Relaxed surfaces of KTa3S6 (P-62m)

Miller indices refer to the conventional cell with roughly a = 5.8 Å, c = 8.2 Å. A slab's termination, or an adsorbate's site, needn't be the most stable one. Unless it was free, the lattice is the bulk crystal's, which may come from another functional.

A (0001) slab (4 K, 24 S and 12 Ta atoms), relaxed in r2SCAN:
40
Lattice="5.8072 0 0 0 10.0583 0 0 0 31.8993" pbc="T T F"
K 5.771 0 8.108
S 1.969 0 10.309
S 4.838 1.703 10.343
S 1.926 3.352 10.31
S 4.843 5.029 10.338
S 1.926 6.706 10.31
S 4.838 8.355 10.343
Ta 3.869 0 11.875
Ta 0.999 1.676 11.865
Ta 3.834 3.372 11.869
Ta 0.993 5.029 11.859
Ta 3.834 6.686 11.869
Ta 0.999 8.383 11.865
S 1.95 0 13.412
S 4.847 1.691 13.394
S 1.92 3.345 13.423
S 4.853 5.029 13.406
S 1.92 6.713 13.423
S 4.847 8.367 13.394
K 0 0 15.941
K 2.904 5.029 15.958
S 1.95 0 18.493
S 4.823 1.684 18.476
S 1.944 3.338 18.506
S 4.854 5.029 18.487
S 1.944 6.72 18.506
S 4.823 8.375 18.476
Ta 3.897 0 20.041
Ta 0.931 1.657 20.03
Ta 3.902 3.353 20.034
Ta 0.965 5.029 20.024
Ta 3.902 6.705 20.034
Ta 0.931 8.401 20.03
S 1.94 0 21.561
S 4.83 1.677 21.59
S 1.934 3.326 21.556
S 4.872 5.029 21.591
S 1.934 6.733 21.556
S 4.83 8.381 21.59
K 2.867 5.029 23.791

A (0001) slab (2 K, 12 S and 6 Ta atoms), relaxed in r2SCAN with the first 7 atoms held:
20
Lattice="5.8072 0 0 -2.9036 5.0292 0 0 0 29.3561" pbc="T T F"
K 0 0 13.406
S 1.947 0 15.95
S -0.974 1.686 15.95
S 1.93 3.343 15.95
Ta 3.88 0 17.491
Ta 0.964 1.669 17.491
Ta -1.94 3.36 17.491
S 1.939 0 7.778
S -0.97 1.68 7.778
S 1.934 3.35 7.778
Ta 3.877 0 9.305
Ta 0.965 1.671 9.305
Ta -1.939 3.358 9.305
S 1.946 0 10.862
S -0.973 1.685 10.862
S 1.931 3.344 10.862
S 1.965 0 19.04
S -0.982 1.701 19.04
S 1.921 3.328 19.04
K 0 0 21.217
